Relaxed structures from a DFT study of an adatom of Cr on free-standing monolayer 2H-WS2

They can include metastable forms and reference structures, such as a clean host or a free molecule. Learned potentials proposed many of the starting structures, and made any amorphous part.

A slab (CrS72W36, net moment 6 μB), relaxed in HSE06:
109
Lattice="18.9535 0 0 -9.4768 16.4142 0 0 0 19" pbc="T T F"
S 0 1.816 7.033
S 3.158 1.823 7.025
S 6.317 1.825 7.017
S 9.477 1.824 7.014
S 12.637 1.825 7.017
S 15.796 1.823 7.025
S -1.58 4.552 7.023
S 1.581 4.552 7.023
S 4.739 4.558 7.017
S 7.898 4.56 7.014
S 11.056 4.56 7.014
S 14.215 4.558 7.017
S -3.159 7.293 7.016
S 0 7.291 7.017
S 3.159 7.293 7.016
S 6.318 7.295 7.014
S 9.477 7.295 7.014
S 12.636 7.295 7.014
S -4.74 10.032 7.016
S -1.58 10.031 7.014
S 1.581 10.031 7.014
S 4.74 10.032 7.016
S 7.899 10.031 7.017
S 11.055 10.031 7.017
S -6.324 12.77 7.023
S -3.162 12.769 7.017
S 0 12.768 7.015
S 3.163 12.769 7.017
S 6.325 12.77 7.023
S 9.477 12.768 7.025
S -7.904 15.506 7.033
S -4.744 15.507 7.023
S -1.581 15.504 7.016
S 1.581 15.504 7.016
S 4.745 15.507 7.023
S 7.904 15.506 7.033
W 0 0 8.598
W 3.158 0.005 8.586
W 6.32 0.002 8.576
W 9.477 0.001 8.573
W 12.634 0.002 8.576
W 15.796 0.005 8.586
W 1.583 2.733 8.586
W 4.743 2.738 8.577
W 7.899 2.737 8.573
W 11.055 2.737 8.573
W 14.211 2.738 8.578
W 17.371 2.733 8.586
W 0 5.469 8.579
W 3.162 5.472 8.576
W 6.32 5.472 8.573
W 9.477 5.472 8.572
W 12.635 5.472 8.573
W 15.792 5.472 8.576
W -4.738 8.207 8.573
W -1.579 8.207 8.573
W 1.58 8.207 8.573
W 4.739 8.207 8.573
W 7.898 8.206 8.573
W 11.057 8.206 8.573
W -3.159 10.943 8.573
W 0 10.943 8.572
W 3.16 10.943 8.573
W 6.319 10.94 8.576
W 9.477 10.938 8.578
W 12.635 10.94 8.576
W -4.74 13.68 8.579
W -1.58 13.679 8.573
W 1.58 13.679 8.573
W 4.741 13.68 8.579
W 7.902 13.677 8.586
W 11.052 13.677 8.586
S 3.169 1.83 10.147
S 6.323 1.827 10.134
S 9.477 1.824 10.132
S 12.631 1.827 10.135
S 15.785 1.83 10.147
S -1.582 4.566 10.138
S 1.583 4.566 10.138
S 4.743 4.562 10.134
S 7.899 4.561 10.131
S 11.055 4.561 10.131
S 14.211 4.562 10.134
S -3.159 7.297 10.132
S 0 7.297 10.132
S 3.16 7.297 10.132
S 6.318 7.295 10.132
S 9.477 7.294 10.131
S 12.636 7.295 10.132
S -4.737 10.03 10.132
S -1.579 10.031 10.13
S 1.579 10.031 10.13
S 4.738 10.03 10.132
S 7.898 10.026 10.134
S 11.057 10.026 10.134
S -6.314 12.761 10.138
S -3.157 12.766 10.132
S 0 12.766 10.13
S 3.158 12.766 10.132
S 6.314 12.761 10.138
S 9.477 12.756 10.147
S -4.731 15.502 10.138
S -1.577 15.502 10.132
S 1.578 15.502 10.132
S 4.732 15.502 10.138
S 0 1.838 10.17
S -7.884 15.495 10.17
S 7.885 15.495 10.17
Cr 0 -0.001 11.986

A slab (CrS72W36, charge +1, net moment 5 μB), relaxed in rev-vdW-DF2:
109
Lattice="19.0394 0 0 -9.5197 16.4886 0 0 0 19" pbc="T T F"
S 0.001 1.824 7.241
S 3.175 1.832 7.207
S 6.346 1.834 7.193
S 9.52 1.834 7.186
S 12.695 1.834 7.193
S 15.866 1.833 7.207
S -1.589 4.575 7.202
S 1.588 4.575 7.202
S 4.761 4.578 7.194
S 7.933 4.58 7.186
S 11.106 4.58 7.186
S 14.278 4.579 7.193
S -3.175 7.327 7.188
S 0 7.323 7.191
S 3.174 7.327 7.188
S 6.348 7.327 7.187
S 9.519 7.327 7.187
S 12.691 7.328 7.187
S -4.763 10.076 7.188
S -1.588 10.076 7.186
S 1.587 10.076 7.186
S 4.762 10.076 7.188
S 7.935 10.076 7.194
S 11.103 10.076 7.194
S -6.352 12.825 7.202
S -3.178 12.827 7.191
S 0 12.826 7.185
S 3.178 12.828 7.191
S 6.352 12.825 7.202
S 9.52 12.822 7.208
S -7.941 15.576 7.241
S -4.763 15.577 7.202
S -1.587 15.575 7.188
S 1.588 15.575 7.187
S 4.765 15.577 7.202
S 7.941 15.577 7.24
W 0 0 8.816
W 3.189 0.01 8.792
W 6.353 0.002 8.77
W 9.52 0.002 8.763
W 12.688 0.002 8.77
W 15.851 0.011 8.791
W 7.936 2.75 8.765
W 1.604 2.757 8.791
W 4.767 2.751 8.778
W 11.104 2.75 8.764
W 14.274 2.752 8.777
W 17.436 2.758 8.792
W 0 5.497 8.775
W 3.178 5.5 8.77
W 6.349 5.497 8.765
W 9.519 5.496 8.763
W 12.689 5.497 8.765
W 15.861 5.501 8.77
W -1.588 8.245 8.763
W 1.587 8.245 8.763
W 4.761 8.243 8.763
W 7.933 8.24 8.765
W 11.105 8.241 8.765
W 14.277 8.244 8.763
W -3.174 10.992 8.763
W 0 10.993 8.76
W 3.173 10.992 8.763
W 6.345 10.986 8.77
W 9.519 10.984 8.778
W 12.693 10.986 8.77
W -4.76 13.74 8.775
W -1.586 13.741 8.763
W 1.586 13.742 8.763
W 4.76 13.741 8.775
W 7.934 13.721 8.791
W 11.105 13.721 8.792
S 6.359 1.834 10.347
S 9.52 1.833 10.34
S 12.682 1.835 10.346
S 4.768 4.589 10.347
S 7.936 4.581 10.34
S 11.103 4.582 10.34
S 14.272 4.589 10.346
S -3.176 7.335 10.341
S -0.001 7.336 10.342
S 3.175 7.335 10.341
S 6.346 7.327 10.34
S 9.519 7.324 10.341
S 12.692 7.328 10.34
S -4.756 10.071 10.341
S -1.586 10.078 10.337
S 1.585 10.078 10.337
S 4.755 10.071 10.341
S 7.928 10.064 10.347
S 11.109 10.064 10.347
S -3.167 12.821 10.342
S 0 12.824 10.337
S 3.167 12.822 10.341
S -1.579 15.572 10.341
S 1.581 15.572 10.341
S 3.192 1.842 10.365
S 15.849 1.843 10.364
S 0.001 1.901 10.387
S -1.597 4.602 10.354
S 1.596 4.601 10.354
S -6.333 12.805 10.354
S 6.333 12.805 10.354
S 9.519 12.803 10.365
S -7.875 15.538 10.387
S 7.874 15.538 10.386
S -4.736 15.57 10.355
S 4.738 15.571 10.354
Cr 19.037 -0.001 11.815

A slab (CrS72W36, net moment 6 μB), relaxed in rev-vdW-DF2:
109
Lattice="19.0394 0 0 -9.5197 16.4886 0 0 0 19" pbc="T T F"
S 0 1.819 7.137
S 3.171 1.83 7.119
S 6.345 1.833 7.107
S 9.52 1.832 7.103
S 12.695 1.834 7.107
S 15.869 1.831 7.119
S -1.588 4.572 7.116
S 1.588 4.572 7.115
S 4.76 4.578 7.107
S 7.933 4.58 7.103
S 11.106 4.58 7.103
S 14.279 4.579 7.108
S -3.174 7.327 7.105
S 0 7.323 7.107
S 3.173 7.326 7.105
S 6.347 7.328 7.103
S 9.519 7.328 7.103
S 12.692 7.328 7.104
S -4.762 10.077 7.105
S -1.588 10.076 7.104
S 1.587 10.076 7.104
S 4.762 10.077 7.106
S 7.935 10.076 7.108
S 11.104 10.077 7.108
S -6.355 12.827 7.116
S -3.178 12.827 7.107
S 0 12.826 7.104
S 3.178 12.827 7.107
S 6.355 12.828 7.116
S 9.52 12.826 7.119
S -7.945 15.579 7.137
S -4.767 15.577 7.115
S -1.588 15.574 7.105
S 1.589 15.574 7.105
S 4.768 15.578 7.116
S 7.945 15.579 7.137
W 0 0 8.723
W 3.175 0.004 8.699
W 6.35 0.002 8.684
W 9.52 0 8.679
W 12.691 0.003 8.684
W 15.865 0.005 8.699
W 1.592 2.747 8.699
W 7.935 2.749 8.68
W 11.105 2.749 8.68
W 17.449 2.748 8.7
W 4.765 2.75 8.686
W 14.275 2.751 8.686
W 0 5.494 8.688
W 3.177 5.497 8.684
W 6.348 5.496 8.68
W 9.52 5.496 8.678
W 12.691 5.497 8.68
W 15.863 5.498 8.685
W -4.761 8.244 8.68
W -1.587 8.244 8.68
W 1.587 8.244 8.68
W 4.76 8.244 8.68
W 7.933 8.242 8.68
W 11.106 8.242 8.68
W -3.174 10.993 8.68
W 0 10.993 8.678
W 3.174 10.993 8.68
W 6.347 10.988 8.685
W 9.519 10.986 8.687
W 12.692 10.988 8.685
W -4.762 13.741 8.688
W -1.587 13.741 8.68
W 1.587 13.741 8.68
W 4.762 13.742 8.688
W 7.936 13.737 8.7
W 11.103 13.736 8.7
S 3.186 1.838 10.276
S 6.353 1.835 10.26
S 9.52 1.833 10.256
S 12.688 1.835 10.26
S 15.855 1.839 10.277
S 0.001 1.868 10.313
S -1.592 4.592 10.267
S 1.592 4.591 10.266
S 4.766 4.583 10.26
S 7.935 4.581 10.255
S 11.104 4.581 10.255
S 14.274 4.584 10.26
S -3.175 7.332 10.257
S 0 7.331 10.257
S 3.174 7.331 10.257
S 6.347 7.327 10.256
S 9.519 7.325 10.255
S 12.692 7.328 10.256
S -4.758 10.074 10.257
S -1.586 10.077 10.254
S 1.586 10.077 10.254
S 4.757 10.074 10.257
S 7.932 10.069 10.26
S 11.106 10.069 10.26
S -6.34 12.815 10.267
S -3.171 12.824 10.257
S 0 12.824 10.254
S 3.171 12.824 10.257
S 6.34 12.815 10.267
S 9.52 12.811 10.277
S -7.901 15.554 10.313
S -4.748 15.571 10.266
S -1.583 15.572 10.256
S 1.584 15.572 10.256
S 4.749 15.572 10.266
S 7.902 15.555 10.313
Cr 0.002 -0.001 11.897
